Relaxed structures: Pm-3m MgPd(110) on Pnma NiSi(111)

8 cells of MgPd(110) on 3 of NiSi(111), with [1-12] along [10-1]; the film is strained by +4.0% and −2.0% in the plane and +0.0% along its normal. The learned potential PET-MAD placed the film on the substrate, for up to three pairs of terminations. DFT then relaxed up to 6 Å on each side of the interface, with the rest of the substrate held and the rest of the film rigid, and the same atoms of each slab alone.

The interface (48 Mg, 60 Ni, 48 Pd and 60 Si atoms), relaxed in r2SCAN+rVV10:
216
Lattice="4.2806 6.2264 0 -14.0121 6.2264 0 0 0 38.4" pbc="T T F"
Ni -11.272 7.168 7.137
Ni -5.175 7.168 7.137
Ni 0.923 7.168 7.137
Si -1.191 1.406 7.427
Si -9.106 7.633 7.427
Si -3.008 7.633 7.427
Si -11.307 5.046 7.613
Si -5.209 5.046 7.613
Si 0.888 5.046 7.613
Ni -13.497 6.068 7.746
Ni -7.399 6.068 7.746
Ni -1.302 6.068 7.746
Si -8.976 4.424 7.756
Si -2.879 4.424 7.756
Si -10.793 10.65 7.756
Ni -6.794 3.553 8.008
Ni -0.696 3.553 8.008
Ni -8.611 9.779 8.008
Si 1.106 2.139 8.083
Si -6.808 8.365 8.083
Si -0.711 8.365 8.083
Ni -2.784 2.45 8.945
Ni -10.699 8.677 8.945
Ni -4.601 8.677 8.945
Ni -9.773 6.186 9.154
Ni -3.675 6.186 9.154
Ni 2.422 6.186 9.154
Si -13.656 6.534 9.906
Si -7.558 6.534 9.906
Si -1.461 6.534 9.906
Ni -5.838 5 10.052
Ni 0.259 5 10.052
Ni -7.655 11.226 10.052
Si -7.236 3.247 10.264
Si -1.139 3.247 10.264
Si -3.595 4.207 10.268
Si 2.502 4.207 10.268
Si -9.053 9.473 10.264
Si -5.412 10.433 10.268
Ni -5.005 2.459 10.436
Ni 1.093 2.459 10.436
Ni -6.822 8.685 10.436
Si -11.21 7.145 10.626
Si -5.112 7.145 10.626
Si 0.985 7.145 10.626
Ni -1.063 1.245 11.379
Ni -8.978 7.471 11.379
Ni -2.88 7.471 11.379
Ni -8.003 4.991 11.643
Ni -1.905 4.991 11.643
Ni -9.82 11.217 11.643
Si -11.86 5.287 12.35
Si -5.763 5.287 12.35
Si 0.335 5.287 12.35
Ni -4.054 3.76 12.561
Ni 2.044 3.76 12.561
Ni -5.871 9.986 12.561
Si 0.635 1.997 12.704
Si -7.279 8.223 12.704
Si -1.182 8.223 12.704
Si -1.805 3 12.764
Si -9.72 9.226 12.764
Si -3.622 9.226 12.764
Ni -11.129 7.463 12.907
Ni -5.031 7.463 12.907
Ni 1.067 7.463 12.907
Si -9.42 5.936 13.118
Si -3.322 5.936 13.118
Si 2.776 5.936 13.118
Ni -13.275 6.237 13.844
Ni -7.163 6.237 13.815
Ni -1.089 6.22 13.827
Ni -6.186 3.753 14.091
Ni -0.103 3.753 14.109
Ni -8.021 10.009 14.095
Si -3.97 4.065 14.867
Si 2.134 4.053 14.891
Si -5.79 10.341 14.857
Ni -2.276 2.516 15.038
Ni -4.098 8.769 14.992
Ni -10.157 8.746 15.086
Si -11.584 6.982 15.24
Si -5.486 6.992 15.213
Si 0.594 6.968 15.209
Si -7.902 7.998 15.158
Si -1.861 7.966 15.217
Si -0.007 1.754 15.254
Ni -3.254 6.222 15.412
Ni 2.865 6.227 15.443
Ni -9.316 6.254 15.391
Si -7.59 4.728 15.533
Si -1.516 4.697 15.597
Si -9.42 10.939 15.605
Ni -5.366 5.04 16.398
Ni 0.727 5.024 16.419
Ni -7.167 11.26 16.437
Ni -4.489 2.484 16.523
Ni -6.249 8.766 16.509
Ni 1.675 2.471 16.598
Si -4.035 9.13 17.252
Si -2.244 2.784 17.374
Ni -8.361 7.688 17.365
Si -10.135 9.1 17.437
Ni -0.423 1.382 17.547
Ni -2.331 7.626 17.5
Ni -7.628 5.187 17.689
Ni -1.638 5.079 17.784
Si -3.812 6.016 17.83
Si -9.798 6.125 17.831
Si -0.167 6.8 17.824
Si -6.155 6.89 17.849
Ni -9.539 11.33 17.798
Si 2.209 6.172 17.87
Si -12.243 6.726 17.885
Si 0.066 3.522 18.049
Si -6.043 3.531 18.062
Si -7.726 9.725 18.13
Ni -5.546 10.26 18.326
Ni -3.857 3.867 18.39
Ni 2.201 4.038 18.358
Pd -1.425 3.413 20.001
Pd -10.8 6.534 20.024
Pd -1.492 6.65 20
Mg -3.983 8.1 19.971
Mg -3.546 1.864 20.144
Pd 3.156 6.356 20.07
Mg -8.519 7.9 20.108
Mg 0.986 1.921 20.172
Mg -8.38 4.861 20.249
Pd -6.152 6.404 20.203
Mg 0.773 5.039 20.255
Mg -8.599 11.174 20.309
Pd -5.872 3.43 20.372
Mg -3.673 5.055 20.446
Pd -6.511 9.515 20.441
Pd -10.669 9.573 20.398
Mg -1.307 1.832 22.314
Pd 0.888 3.396 22.425
Mg -1.439 4.948 22.365
Mg -10.647 4.953 22.438
Mg 3.094 4.953 22.443
Pd -13.002 6.528 22.428
Pd -8.433 6.467 22.41
Pd 0.753 6.538 22.415
Mg -10.776 7.992 22.439
Mg -1.614 7.997 22.415
Pd -3.986 9.547 22.399
Pd -3.662 3.346 22.454
Mg -6.07 4.937 22.512
Pd -3.861 6.571 22.463
Mg -6.21 7.977 22.469
Pd -8.575 9.536 22.477
Mg -3.613 1.814 24.648
Mg 0.936 1.827 24.634
Pd -1.412 3.373 24.61
Mg -8.35 4.916 24.622
Mg -3.756 4.932 24.623
Mg 0.799 4.939 24.627
Pd -1.55 6.479 24.641
Pd 3.008 6.511 24.627
Pd -10.861 9.591 24.642
Pd -6.287 9.593 24.636
Mg -8.654 11.156 24.626
Pd -5.966 3.349 24.651
Pd -10.714 6.479 24.658
Pd -6.128 6.486 24.683
Mg -8.502 8.024 24.653
Mg -3.912 8.056 24.665
Mg -1.349 1.815 26.847
Pd -3.708 3.371 26.847
Pd 0.865 3.371 26.847
Mg -10.641 4.928 26.847
Mg -6.068 4.928 26.847
Mg -1.495 4.928 26.847
Mg 3.078 4.928 26.847
Pd -13.001 6.484 26.847
Pd -8.428 6.484 26.847
Pd -3.855 6.484 26.847
Pd 0.719 6.484 26.847
Mg -10.788 8.041 26.847
Mg -6.214 8.041 26.847
Mg -1.641 8.041 26.847
Pd -8.574 9.598 26.847
Pd -4.001 9.598 26.847
Mg -3.637 1.814 29.033
Mg 0.936 1.814 29.033
Mg -8.357 4.928 29.033
Mg -3.784 4.928 29.033
Mg 0.789 4.928 29.033
Mg -8.503 8.041 29.033
Mg -3.93 8.041 29.033
Mg -8.649 11.154 29.033
Pd -5.999 3.372 29.062
Pd -1.426 3.372 29.062
Pd -10.718 6.485 29.062
Pd -6.145 6.485 29.062
Pd -1.572 6.485 29.062
Pd 3.001 6.485 29.062
Pd -10.865 9.598 29.062
Pd -6.292 9.598 29.062
Pd -3.716 3.373 31.126
Pd 0.857 3.373 31.126
Pd -13.009 6.486 31.126
Pd -8.435 6.486 31.126
Pd -3.862 6.486 31.126
Pd 0.711 6.486 31.126
Pd -8.582 9.599 31.126
Pd -4.008 9.599 31.126
Mg -1.353 1.817 31.324
Mg -10.646 4.93 31.324
Mg -6.072 4.93 31.324
Mg -1.499 4.93 31.324
Mg 3.074 4.93 31.324
Mg -10.792 8.043 31.324
Mg -6.219 8.043 31.324
Mg -1.645 8.043 31.324

The strained slab of Pm-3m MgPd(110) alone (48 Mg and 48 Pd atoms), relaxed in r2SCAN+rVV10:
96
Lattice="4.2806 6.2264 0 -14.0121 6.2264 0 0 0 25.6" pbc="T T F"
Mg -3.633 1.806 7.166
Mg 0.94 1.805 7.166
Mg -8.353 4.919 7.166
Mg -3.779 4.919 7.166
Mg 0.793 4.919 7.166
Mg -8.499 8.032 7.167
Mg -3.926 8.032 7.165
Mg -8.645 11.145 7.166
Pd -5.994 3.364 7.421
Pd -1.42 3.362 7.421
Pd -10.713 6.476 7.421
Pd -6.139 6.474 7.421
Pd -1.566 6.475 7.421
Pd 3.007 6.475 7.421
Pd -10.859 9.589 7.421
Pd -6.285 9.589 7.421
Pd -3.705 3.362 9.448
Pd 0.869 3.362 9.448
Pd -12.996 6.475 9.448
Pd -8.423 6.475 9.449
Pd -3.851 6.475 9.448
Pd 0.722 6.476 9.447
Pd -8.569 9.588 9.448
Pd -3.997 9.588 9.448
Mg -1.344 1.805 9.518
Mg -10.637 4.919 9.518
Mg -6.064 4.918 9.52
Mg -1.491 4.918 9.519
Mg 3.083 4.919 9.518
Mg -10.783 8.032 9.519
Mg -6.21 8.032 9.518
Mg -1.637 8.032 9.518
Mg -3.629 1.805 11.678
Mg 0.944 1.805 11.678
Pd -5.988 3.361 11.718
Pd -1.415 3.362 11.718
Mg -8.349 4.918 11.679
Mg -3.775 4.919 11.678
Mg 0.797 4.919 11.678
Pd -10.708 6.475 11.718
Pd -6.136 6.475 11.718
Pd -1.562 6.475 11.718
Pd 3.011 6.475 11.718
Mg -8.495 8.032 11.679
Mg -3.922 8.032 11.678
Pd -10.855 9.588 11.718
Pd -6.282 9.588 11.718
Mg -8.642 11.145 11.678
Mg -1.342 1.805 13.905
Pd -3.702 3.362 13.905
Pd 0.871 3.362 13.905
Mg -10.635 4.918 13.905
Mg -6.062 4.918 13.905
Mg -1.488 4.918 13.905
Mg 3.085 4.918 13.905
Pd -12.995 6.475 13.905
Pd -8.421 6.475 13.905
Pd -3.848 6.475 13.905
Pd 0.725 6.475 13.905
Mg -10.781 8.031 13.905
Mg -6.208 8.031 13.905
Mg -1.635 8.031 13.905
Pd -8.568 9.588 13.905
Pd -3.994 9.588 13.905
Mg -3.631 1.805 16.091
Mg 0.942 1.805 16.091
Pd -5.992 3.362 16.12
Pd -1.419 3.362 16.12
Mg -8.35 4.918 16.091
Mg -3.777 4.918 16.091
Mg 0.796 4.918 16.091
Pd -10.712 6.475 16.12
Pd -6.139 6.475 16.12
Pd -1.566 6.475 16.12
Pd 3.008 6.475 16.12
Mg -8.497 8.031 16.091
Mg -3.923 8.031 16.091
Pd -10.858 9.588 16.12
Pd -6.285 9.588 16.12
Mg -8.643 11.144 16.091
Pd -3.709 3.363 18.184
Pd 0.864 3.363 18.184
Pd -13.002 6.476 18.184
Pd -8.429 6.476 18.184
Pd -3.856 6.476 18.184
Pd 0.718 6.476 18.184
Pd -8.575 9.59 18.184
Pd -4.002 9.59 18.184
Mg -1.347 1.808 18.382
Mg -10.639 4.921 18.382
Mg -6.066 4.921 18.382
Mg -1.493 4.921 18.382
Mg 3.08 4.921 18.382
Mg -10.785 8.034 18.382
Mg -6.212 8.034 18.382
Mg -1.639 8.034 18.382

The interface (48 Mg, 60 Ni, 48 Pd and 60 Si atoms), relaxed in r2SCAN+rVV10:
216
Lattice="4.2806 6.2264 0 -14.0121 6.2264 0 0 0 38.4" pbc="T T F"
Ni -4.497 3.507 6.963
Ni 1.601 3.507 6.963
Ni -6.314 9.733 6.963
Ni -11.343 7.321 7.359
Ni -5.246 7.321 7.359
Ni 0.852 7.321 7.359
Si -1.274 1.474 7.722
Si -9.189 7.7 7.722
Si -3.091 7.7 7.722
Si -11.433 5.252 8.022
Si -5.335 5.252 8.022
Si 0.762 5.252 8.022
Si -8.956 4.412 8.077
Si -2.858 4.412 8.077
Ni -13.59 6.112 8.09
Ni -7.493 6.112 8.09
Ni -1.395 6.112 8.09
Si -10.773 10.638 8.077
Ni -6.799 3.598 8.378
Ni -0.702 3.598 8.378
Ni -8.616 9.825 8.378
Si 1.026 2.068 8.514
Si -6.889 8.295 8.514
Si -0.791 8.295 8.514
Ni -2.786 2.448 9.315
Ni -10.7 8.675 9.315
Ni -4.603 8.675 9.315
Ni -9.802 6.184 9.443
Ni -3.705 6.184 9.443
Ni 2.393 6.184 9.443
Si -13.675 6.51 10.28
Si -7.578 6.51 10.28
Si -1.48 6.51 10.28
Ni -5.837 5.004 10.419
Ni 0.26 5.004 10.419
Ni -7.654 11.231 10.419
Si -7.235 3.248 10.615
Si -1.138 3.248 10.615
Si -3.593 4.221 10.608
Si 2.504 4.22 10.608
Si -9.052 9.474 10.615
Si -5.41 10.447 10.608
Ni -5.003 2.46 10.788
Ni 1.095 2.46 10.788
Ni -6.82 8.687 10.788
Si -11.204 7.143 10.978
Si -5.106 7.142 10.978
Si 0.991 7.143 10.978
Ni -1.069 1.246 11.734
Ni -8.983 7.473 11.734
Ni -2.886 7.473 11.734
Ni -8.005 4.987 12.002
Ni -1.907 4.987 12.002
Ni -9.822 11.213 12.002
Si -11.86 5.287 12.708
Si -5.763 5.287 12.708
Si 0.335 5.287 12.708
Ni -4.054 3.76 12.919
Ni 2.044 3.76 12.919
Ni -5.871 9.986 12.919
Si 0.635 1.997 13.062
Si -1.805 3 13.121
Si -7.279 8.223 13.062
Si -1.182 8.223 13.062
Si -9.72 9.226 13.121
Si -3.622 9.226 13.121
Ni -11.129 7.463 13.264
Ni -5.031 7.463 13.264
Ni 1.067 7.463 13.264
Si -9.424 5.93 13.507
Si -3.334 5.928 13.502
Si 2.772 5.931 13.485
Ni -13.265 6.236 14.206
Ni -7.177 6.226 14.208
Ni -1.079 6.23 14.177
Ni -0.069 3.752 14.421
Ni -6.221 3.749 14.457
Ni -8.018 9.997 14.458
Si -3.97 4.03 15.189
Si 2.149 4.068 15.231
Si -5.769 10.27 15.234
Ni -2.251 2.495 15.373
Ni -10.159 8.764 15.419
Ni -4.045 8.726 15.502
Si 0.027 1.776 15.605
Si -11.566 7.006 15.569
Si -5.478 7.005 15.553
Si 0.603 6.987 15.562
Si -7.914 8.002 15.6
Si -1.834 7.959 15.6
Si -1.513 4.641 15.836
Ni -9.309 6.228 15.796
Ni -3.226 6.168 15.794
Ni 2.873 6.248 15.751
Si -7.643 4.668 15.959
Si -9.411 10.947 15.982
Ni -5.394 5.009 16.651
Ni 0.74 5.04 16.709
Ni -11.41 5.069 16.77
Ni -4.41 2.508 16.921
Ni -6.193 8.755 16.949
Ni 1.733 2.537 16.971
Si -2.168 2.829 17.683
Ni -0.4 1.381 17.841
Ni -2.339 7.539 17.822
Ni -8.297 7.631 17.849
Si -10.137 9.15 17.798
Ni -1.536 5.067 17.955
Si -4.139 9.048 18.029
Ni -7.595 5.109 18.137
Si -3.696 5.597 18.132
Si 2.349 5.986 18.102
Si -6.057 6.761 18.091
Si -0.126 6.793 18.149
Si -9.727 5.931 18.174
Si -12.201 6.804 18.178
Ni -9.484 11.355 18.177
Si -5.978 3.481 18.279
Si -7.755 9.77 18.295
Si 0.216 3.546 18.419
Pd -3.731 3.512 19.41
Pd -4.235 7.138 19.822
Mg -1.441 2.009 20.322
Pd -8.669 6.557 20.33
Pd 0.827 6.556 20.288
Mg -11.014 8.119 20.337
Pd -4.34 9.968 20.279
Mg 2.998 4.956 20.446
Mg -6.153 5.137 20.432
Pd -13.235 6.689 20.378
Mg -1.695 8.181 20.437
Mg -6.527 8.27 20.386
Pd -8.846 9.638 20.383
Mg -11.001 5.103 20.45
Mg -1.579 5.112 20.469
Pd 0.746 3.529 20.684
Mg -3.889 5.119 22.429
Mg -3.738 2.043 22.452
Mg -4.054 8.228 22.451
Pd -1.53 3.542 22.641
Pd -6.116 3.563 22.635
Mg -8.476 5.101 22.61
Pd -10.868 6.628 22.618
Pd -6.256 6.659 22.592
Pd -1.679 6.684 22.62
Pd 2.862 6.657 22.574
Mg -8.644 8.157 22.604
Pd -11.003 9.691 22.621
Pd -6.416 9.757 22.61
Mg -8.815 11.287 22.602
Mg 0.798 1.898 22.693
Mg 0.649 5.166 22.687
Pd -3.834 3.55 24.748
Pd -3.977 6.655 24.748
Mg -1.48 1.976 24.809
Pd 0.757 3.527 24.82
Mg -10.763 5.075 24.809
Mg -6.19 5.101 24.801
Mg -1.631 5.099 24.809
Mg 2.946 5.091 24.798
Pd -13.12 6.608 24.843
Pd -8.56 6.642 24.828
Pd 0.584 6.705 24.816
Mg -10.912 8.189 24.832
Mg -6.332 8.192 24.8
Mg -1.773 8.222 24.804
Pd -8.7 9.744 24.807
Pd -4.139 9.742 24.796
Mg -3.758 1.976 27.012
Mg 0.815 1.976 27.012
Pd -6.118 3.533 27.012
Pd -1.545 3.533 27.012
Mg -8.478 5.09 27.012
Mg -3.904 5.09 27.012
Mg 0.669 5.09 27.012
Pd -10.837 6.646 27.012
Pd -6.264 6.646 27.012
Pd -1.691 6.646 27.012
Pd 2.882 6.646 27.012
Mg -8.624 8.203 27.012
Mg -4.051 8.203 27.012
Pd -10.984 9.759 27.012
Pd -6.41 9.759 27.012
Mg -8.77 11.316 27.012
Mg -1.474 1.976 29.197
Pd -3.835 3.533 29.227
Pd 0.738 3.533 29.227
Mg -10.766 5.089 29.197
Mg -6.193 5.089 29.197
Mg -1.62 5.089 29.197
Mg 2.953 5.089 29.197
Pd -13.128 6.646 29.227
Pd -8.555 6.646 29.227
Pd -3.982 6.646 29.227
Pd 0.592 6.646 29.227
Mg -10.913 8.203 29.197
Mg -6.339 8.203 29.197
Mg -1.766 8.203 29.197
Pd -8.701 9.76 29.227
Pd -4.128 9.76 29.227
Pd -6.125 3.535 31.291
Pd -1.552 3.535 31.291
Pd -10.845 6.648 31.291
Pd -6.272 6.648 31.291
Pd -1.698 6.648 31.291
Pd 2.875 6.648 31.291
Pd -10.991 9.761 31.291
Pd -6.418 9.761 31.291
Mg -3.763 1.979 31.489
Mg 0.811 1.979 31.489
Mg -8.482 5.092 31.489
Mg -3.909 5.092 31.489
Mg 0.664 5.092 31.489
Mg -8.628 8.205 31.489
Mg -4.055 8.205 31.489
Mg -8.774 11.318 31.489

The interface (48 Mg, 60 Ni, 48 Pd and 60 Si atoms), relaxed in r2SCAN+rVV10:
216
Lattice="4.2806 6.2264 0 -14.0121 6.2264 0 0 0 38.4" pbc="T T F"
Si -3.016 2.707 7.197
Si -10.931 8.934 7.197
Si -4.833 8.934 7.197
Ni -1.384 1.145 7.389
Si -10.892 5.717 7.366
Si -4.794 5.717 7.366
Si 1.303 5.717 7.366
Si -13.231 6.461 7.377
Si -7.133 6.461 7.377
Si -1.036 6.461 7.377
Ni -9.298 7.371 7.389
Ni -3.2 7.371 7.389
Ni -8.671 4.868 7.638
Ni -2.573 4.868 7.638
Ni -10.488 11.094 7.638
Si -6.825 3.432 7.768
Si -0.727 3.432 7.768
Si -8.642 9.659 7.768
Ni -4.67 3.71 8.505
Ni 1.428 3.71 8.505
Ni -6.487 9.936 8.505
Ni -11.625 7.452 8.826
Ni -5.527 7.452 8.826
Ni 0.571 7.452 8.826
Si -1.451 1.576 9.57
Si -9.366 7.802 9.57
Si -3.268 7.802 9.57
Ni -13.772 6.249 9.738
Ni -7.674 6.249 9.738
Ni -1.576 6.249 9.738
Si -9.07 4.47 9.885
Si -2.973 4.47 9.885
Si -11.515 5.456 9.92
Si -5.417 5.456 9.92
Si 0.68 5.456 9.92
Si -10.887 10.696 9.885
Ni -6.819 3.718 10.136
Ni -0.721 3.718 10.136
Ni -8.636 9.944 10.136
Si 0.983 2.192 10.283
Si -6.931 8.418 10.283
Si -0.833 8.418 10.283
Ni -2.88 2.489 11.056
Ni -10.795 8.715 11.056
Ni -4.697 8.715 11.056
Ni -9.827 6.234 11.29
Ni -3.729 6.234 11.29
Ni 2.368 6.234 11.29
Si -13.677 6.536 12.018
Si -7.58 6.536 12.018
Si -1.482 6.536 12.018
Ni -5.871 5.009 12.229
Ni 0.227 5.009 12.229
Ni -7.688 11.235 12.229
Si -7.279 3.246 12.372
Si -1.182 3.246 12.372
Si -3.622 4.249 12.431
Si 2.475 4.249 12.431
Si -9.096 9.472 12.372
Si -5.439 10.476 12.431
Ni -5.031 2.486 12.575
Ni 1.067 2.486 12.575
Ni -6.848 8.712 12.575
Si -11.237 7.185 12.786
Si -5.139 7.185 12.786
Si 0.959 7.185 12.786
Ni -1.088 1.259 13.495
Ni -8.997 7.487 13.491
Ni -2.892 7.489 13.47
Ni -8.012 5.021 13.759
Ni -1.89 4.989 13.752
Ni -9.826 11.237 13.772
Si -11.886 5.32 14.548
Si -5.797 5.307 14.542
Ni -4.088 3.756 14.649
Si 0.3 5.308 14.556
Ni 1.995 3.775 14.658
Ni -5.888 9.999 14.687
Si 0.599 1.98 14.912
Si -1.854 2.993 14.949
Si -7.288 8.209 14.883
Si -1.205 8.204 14.896
Si -9.755 9.236 14.902
Si -3.626 9.241 14.876
Si -3.305 5.958 15.145
Ni -11.151 7.477 15.081
Ni -5.028 7.466 15.087
Ni 1.032 7.461 15.099
Si -9.383 5.998 15.254
Si 2.81 6.005 15.26
Ni -1.083 6.247 16.106
Ni -7.141 6.258 16.125
Ni -6.23 3.726 16.239
Ni -13.25 6.255 16.158
Ni -8.071 9.971 16.209
Ni -0.184 3.717 16.256
Si -3.952 4.206 16.861
Si 2.127 4.214 16.864
Si -5.786 10.45 16.901
Ni -4.111 8.894 17.096
Ni -10.128 8.844 17.171
Ni -2.3 2.63 17.256
Ni -3.415 6.366 17.303
Si -7.984 8.026 17.447
Ni -9.41 6.319 17.503
Ni 2.705 6.338 17.501
Si -11.565 7.122 17.488
Si -0.135 1.832 17.596
Si 0.5 7.156 17.553
Si -5.543 7.277 17.574
Si -2.035 8.001 17.57
Si -7.678 4.69 17.841
Si -9.62 10.958 17.838
Si -1.719 4.782 17.873
Ni -5.526 5.21 18.094
Ni 0.504 5.009 18.207
Ni -7.456 11.298 18.158
Ni 1.696 2.734 18.372
Ni -4.67 2.836 18.374
Ni -6.387 9.102 18.511
Pd -1.258 1.566 19.843
Pd 3.024 4.641 19.848
Pd -10.623 7.67 19.876
Mg -3.803 5.934 19.982
Mg -4.08 9.111 19.974
Mg -8.51 9.353 20.013
Mg -8.355 6.137 20.085
Mg -12.976 6.314 20.067
Pd -6.05 7.269 20.145
Pd -1.696 7.674 20.144
Pd -1.412 4.691 20.23
Pd -6.18 4.332 20.297
Pd -10.528 4.733 20.309
Mg 0.8 6.293 20.264
Mg -3.504 2.997 20.414
Mg 0.743 3.201 20.436
Mg 3.1 6.163 22.235
Mg -6.248 9.167 22.248
Mg -10.775 9.289 22.201
Pd -8.358 4.517 22.332
Pd -3.902 7.605 22.284
Pd -8.46 7.702 22.279
Pd -8.569 10.861 22.301
Pd 1.015 1.476 22.403
Mg -5.964 2.933 22.424
Mg -1.363 3.007 22.428
Pd -3.733 4.593 22.427
Mg -6.128 6.031 22.41
Mg -10.662 6.228 22.372
Mg -1.541 6.155 22.418
Pd 0.843 4.678 22.487
Pd 0.717 7.663 22.507
Pd 3.131 4.583 24.527
Mg -8.41 6.128 24.543
Mg -8.537 9.25 24.514
Mg -3.981 9.222 24.539
Pd -6.319 10.778 24.531
Pd -1.277 1.435 24.59
Mg -3.653 3.035 24.613
Mg 0.925 3.019 24.587
Pd -6.034 4.551 24.601
Pd -1.441 4.585 24.612
Mg -12.944 6.119 24.571
Mg -3.828 6.151 24.589
Pd -10.753 7.728 24.568
Pd -6.197 7.686 24.552
Pd -1.595 7.681 24.628
Mg 0.783 6.138 24.652
Pd 0.977 1.461 26.785
Mg -5.956 3.017 26.785
Mg -1.383 3.017 26.785
Pd -8.316 4.574 26.785
Pd -3.743 4.574 26.785
Pd 0.83 4.574 26.785
Mg -10.676 6.13 26.785
Mg -6.103 6.13 26.785
Mg -1.529 6.13 26.785
Mg 3.044 6.13 26.785
Pd -8.462 7.687 26.785
Pd -3.889 7.687 26.785
Pd 0.684 7.687 26.785
Mg -10.822 9.244 26.785
Mg -6.249 9.244 26.785
Pd -8.609 10.8 26.785
Pd -1.314 1.461 29
Mg -3.672 3.017 28.97
Mg 0.901 3.017 28.97
Pd -6.033 4.574 29
Pd -1.46 4.574 29
Pd 3.113 4.574 29
Mg -12.965 6.13 28.97
Mg -8.391 6.13 28.97
Mg -3.818 6.13 28.97
Mg 0.755 6.13 28.97
Pd -10.753 7.687 29
Pd -6.18 7.687 29
Pd -1.607 7.687 29
Mg -8.538 9.243 28.97
Mg -3.964 9.243 28.97
Pd -6.326 10.8 29
Pd 0.969 1.462 31.064
Pd -8.324 4.576 31.064
Pd -3.75 4.576 31.064
Pd 0.823 4.576 31.064
Pd -8.47 7.689 31.064
Pd -3.897 7.689 31.064
Pd 0.677 7.689 31.064
Pd -8.616 10.802 31.064
Mg -5.961 3.02 31.262
Mg -1.387 3.02 31.262
Mg -10.68 6.133 31.262
Mg -6.107 6.133 31.262
Mg -1.534 6.133 31.262
Mg 3.04 6.133 31.262
Mg -10.826 9.246 31.262
Mg -6.253 9.246 31.262
